Relaxed structures: P63/mmc Mg(10-10) on C2/m Ni3Sn4(100)

4 cells of Mg(10-10) on 3 of Ni3Sn4(100), with [0001] along [001]; the film is strained by −0.7% and −3.5% in the plane and +1.6% along its normal. The learned potential PET-MAD placed the film on the substrate, for up to three pairs of terminations. DFT then relaxed up to 6 Å on each side of the interface, with the rest of the substrate held and the rest of the film rigid, and the same atoms of each slab alone.

The interface (Mg40Ni18Sn24), relaxed in r2SCAN+rVV10:
82
Lattice="0 5.2005 0 -12.1219 0 0 0 0 38.4" pbc="T T F"
Sn -10.104 0.593 7.247
Sn -6.063 0.593 7.247
Sn -2.023 0.593 7.247
Sn -8.085 3.583 8.182
Sn -4.044 3.583 8.182
Sn -0.004 3.583 8.182
Ni -8.085 1.033 8.966
Ni -4.044 1.033 8.966
Ni -0.004 1.033 8.966
Ni -10.102 4.712 9.699
Ni -6.061 4.712 9.699
Ni -2.021 4.712 9.699
Sn -10.104 2.146 10.146
Sn -6.064 2.146 10.146
Sn -2.023 2.146 10.146
Sn -8.082 4.986 11.315
Sn -4.042 4.986 11.315
Sn -0.001 4.986 11.315
Ni -10.102 3.622 12.191
Ni -6.062 3.622 12.191
Ni -2.021 3.622 12.191
Sn -8.083 2.218 13.008
Sn -4.024 2.221 13.058
Sn -0.021 2.221 13.058
Sn -10.138 5.148 14.172
Sn -6.029 5.148 14.172
Sn -2.023 5.131 14.232
Ni -10.103 2.582 14.691
Ni -6.064 2.582 14.693
Ni -2.023 2.574 14.788
Ni -8.084 1.064 15.371
Ni -4.024 1.067 15.467
Ni -0.023 1.068 15.466
Sn -8.084 3.702 16.041
Sn -12.114 3.689 16.134
Sn -4.054 3.688 16.136
Sn -10.068 1.367 17.031
Sn -6.102 1.366 17.034
Sn -2.022 1.363 17.28
Ni -8.087 0.15 17.941
Ni -12.015 0.158 18.031
Ni -4.153 0.159 18.029
Mg -2.029 3.878 18.777
Mg -8.091 2.941 18.989
Mg -11.307 3.107 19.089
Mg -4.877 3.115 19.092
Mg -9.695 0.399 19.928
Mg -6.494 0.403 19.934
Mg -3.543 0.705 20.381
Mg -0.524 0.708 20.378
Mg -9.643 3.055 21.868
Mg -6.552 3.057 21.869
Mg -3.524 3.23 22.001
Mg -0.55 3.233 21.997
Mg -8.098 0.475 22.897
Mg -11.09 0.524 23.008
Mg -5.104 0.524 23.008
Mg -2.035 0.585 23.038
Mg -11.128 3.122 24.81
Mg -8.098 3.122 24.81
Mg -5.067 3.122 24.81
Mg -2.037 3.122 24.81
Mg -9.613 0.522 25.773
Mg -6.582 0.522 25.773
Mg -3.552 0.522 25.773
Mg -0.522 0.522 25.773
Mg -9.616 3.123 27.592
Mg -6.586 3.123 27.592
Mg -3.555 3.123 27.592
Mg -0.525 3.123 27.592
Mg -11.131 0.521 28.527
Mg -8.101 0.521 28.527
Mg -5.07 0.521 28.527
Mg -2.04 0.521 28.527
Mg -11.134 3.121 30.41
Mg -8.104 3.121 30.41
Mg -5.074 3.121 30.41
Mg -2.043 3.121 30.41
Mg -9.618 0.521 31.262
Mg -6.588 0.521 31.262
Mg -3.558 0.521 31.262
Mg -0.527 0.521 31.262

The strained slab of P63/mmc Mg(10-10) alone (Mg40), relaxed in r2SCAN+rVV10:
40
Lattice="0 5.2005 0 -12.1219 0 0 0 0 25.6" pbc="T T F"
Mg -11.135 3.108 6.689
Mg -8.104 3.108 6.689
Mg -5.074 3.108 6.689
Mg -2.043 3.108 6.689
Mg -9.62 0.507 7.578
Mg -6.589 0.507 7.578
Mg -3.559 0.507 7.578
Mg -0.528 0.507 7.578
Mg -9.619 3.108 9.483
Mg -6.589 3.108 9.483
Mg -3.558 3.108 9.483
Mg -0.528 3.108 9.483
Mg -11.135 0.507 10.459
Mg -8.104 0.507 10.459
Mg -5.074 0.507 10.459
Mg -2.043 0.507 10.459
Mg -11.134 3.108 12.318
Mg -8.104 3.108 12.318
Mg -5.073 3.108 12.318
Mg -2.043 3.108 12.318
Mg -9.619 0.507 13.281
Mg -6.588 0.507 13.281
Mg -3.558 0.507 13.281
Mg -0.528 0.507 13.281
Mg -9.622 3.108 15.1
Mg -6.592 3.108 15.1
Mg -3.561 3.108 15.1
Mg -0.531 3.108 15.1
Mg -11.137 0.506 16.035
Mg -8.107 0.506 16.035
Mg -5.076 0.506 16.035
Mg -2.046 0.506 16.035
Mg -11.14 3.106 17.918
Mg -8.11 3.106 17.918
Mg -5.08 3.106 17.918
Mg -2.049 3.106 17.918
Mg -9.624 0.506 18.77
Mg -6.594 0.506 18.77
Mg -3.564 0.506 18.77
Mg -0.533 0.506 18.77

The interface (Mg40Ni18Sn24), relaxed in r2SCAN+rVV10:
82
Lattice="0 5.2005 0 -12.1219 0 0 0 0 38.4" pbc="T T F"
Sn -10.103 3.26 7.119
Sn -6.062 3.26 7.119
Sn -2.022 3.26 7.119
Ni -8.083 2.052 8.035
Ni -4.043 2.052 8.035
Ni -0.002 2.052 8.035
Sn -10.102 0.588 8.7
Sn -6.061 0.588 8.7
Sn -2.021 0.588 8.7
Sn -8.082 3.597 9.915
Sn -4.042 3.597 9.915
Sn -0.001 3.597 9.915
Ni -8.083 0.982 10.46
Ni -4.043 0.982 10.46
Ni -0.002 0.982 10.46
Ni -10.102 4.711 11.229
Ni -6.062 4.711 11.229
Ni -2.021 4.711 11.229
Sn -10.105 2.104 11.744
Sn -6.064 2.104 11.744
Sn -2.023 2.104 11.744
Sn -8.082 5.021 12.894
Sn -4.034 5.038 12.917
Sn -0.008 5.038 12.917
Ni -10.11 3.625 13.74
Ni -6.053 3.624 13.739
Ni -2.021 3.645 13.785
Sn -8.081 2.241 14.539
Sn -4.018 2.252 14.593
Sn -0.022 2.252 14.594
Sn -10.097 5.081 15.795
Sn -6.063 5.081 15.793
Sn -2.019 5.106 15.927
Ni -10.09 2.519 16.238
Ni -6.071 2.519 16.236
Ni -2.02 2.512 16.344
Ni -8.079 1.018 16.842
Ni -12.041 1.03 16.906
Ni -4.119 1.03 16.905
Sn -8.08 3.614 17.607
Sn -12.113 3.598 17.687
Sn -4.048 3.598 17.686
Mg -9.776 1.271 18.749
Mg -6.369 1.276 18.745
Mg -3.472 1.065 19.333
Mg -0.545 1.064 19.34
Mg -2.01 3.678 20.257
Mg -11.054 3.765 20.411
Mg -5.085 3.768 20.415
Mg -8.069 3.931 20.425
Mg -2.007 1.129 22.043
Mg -11.048 1.17 22.023
Mg -5.083 1.172 22.026
Mg -8.065 1.283 22.008
Mg -9.582 3.8 23.139
Mg -6.552 3.8 23.14
Mg -3.517 3.76 23.094
Mg -0.495 3.76 23.093
Mg -9.581 1.185 24.919
Mg -6.551 1.185 24.919
Mg -3.52 1.185 24.919
Mg -0.49 1.185 24.919
Mg -11.097 3.785 25.882
Mg -8.066 3.785 25.882
Mg -5.036 3.785 25.882
Mg -2.005 3.785 25.882
Mg -11.1 1.186 27.701
Mg -8.069 1.186 27.701
Mg -5.039 1.186 27.701
Mg -2.008 1.186 27.701
Mg -9.584 3.784 28.636
Mg -6.554 3.784 28.636
Mg -3.523 3.784 28.636
Mg -0.493 3.784 28.636
Mg -9.588 1.183 30.519
Mg -6.557 1.183 30.519
Mg -3.527 1.183 30.519
Mg -0.496 1.183 30.519
Mg -11.102 3.784 31.372
Mg -8.072 3.784 31.372
Mg -5.041 3.784 31.372
Mg -2.011 3.784 31.372

The interface (Mg40Ni18Sn24), relaxed in r2SCAN+rVV10:
82
Lattice="0 5.2005 0 -12.1219 0 0 0 0 38.4" pbc="T T F"
Sn -8.084 3.753 7.19
Sn -4.043 3.753 7.19
Sn -0.003 3.753 7.19
Ni -8.081 1.063 7.974
Ni -4.041 1.063 7.974
Ni 0 1.063 7.974
Ni -10.104 4.776 8.646
Ni -6.063 4.776 8.646
Ni -2.022 4.776 8.646
Sn -10.104 2.205 8.942
Sn -6.063 2.205 8.942
Sn -2.022 2.205 8.942
Sn -8.082 4.99 10.261
Sn -4.041 4.99 10.261
Sn -0.001 4.99 10.261
Ni -10.101 3.611 11.095
Ni -6.061 3.611 11.095
Ni -2.02 3.611 11.095
Sn -8.081 2.22 11.902
Sn -4.041 2.22 11.902
Sn 0 2.22 11.902
Sn -10.106 5.144 13.081
Sn -6.062 5.147 13.087
Sn -2.013 5.144 13.086
Ni -10.105 2.543 13.585
Ni -6.064 2.532 13.591
Ni -2.013 2.535 13.593
Ni -8.077 1.072 14.41
Ni -4.04 1.06 14.413
Ni -0.003 1.076 14.411
Sn -4.042 3.645 14.874
Sn -8.073 3.672 14.907
Sn -0.004 3.687 14.942
Sn -10.11 1.357 16.009
Sn -6.065 1.397 16.109
Sn -2.002 1.377 16.073
Ni -4.03 5.185 16.81
Ni -8.107 0.008 16.9
Ni -12.097 0.007 16.995
Sn -10.072 3.784 17.63
Sn -6.052 3.902 17.732
Sn -2.049 3.853 17.703
Mg -10.31 1.202 19.032
Mg -4.251 1.182 19.094
Mg -7.281 1.264 19.08
Mg -1.228 1.253 19.073
Mg -11.879 3.898 20.008
Mg -8.745 3.867 20.216
Mg -5.754 3.734 20.526
Mg -2.765 3.77 20.453
Mg -11.823 1.244 21.895
Mg -8.786 1.229 21.945
Mg -5.758 1.14 22.038
Mg -2.734 1.167 22.015
Mg -10.319 3.82 22.983
Mg -1.186 3.8 23.046
Mg -7.309 3.79 23.09
Mg -4.238 3.771 23.129
Mg -10.306 1.184 24.865
Mg -7.276 1.184 24.865
Mg -4.245 1.184 24.865
Mg -1.215 1.184 24.865
Mg -11.821 3.784 25.828
Mg -8.791 3.784 25.828
Mg -5.761 3.784 25.828
Mg -2.73 3.784 25.828
Mg -11.825 1.185 27.647
Mg -8.794 1.185 27.647
Mg -5.764 1.185 27.647
Mg -2.733 1.185 27.647
Mg -10.309 3.783 28.582
Mg -7.279 3.783 28.582
Mg -4.248 3.783 28.582
Mg -1.218 3.783 28.582
Mg -10.312 1.182 30.465
Mg -7.282 1.182 30.465
Mg -4.252 1.182 30.465
Mg -1.221 1.182 30.465
Mg -11.827 3.783 31.317
Mg -8.796 3.783 31.317
Mg -5.766 3.783 31.317
Mg -2.736 3.783 31.317
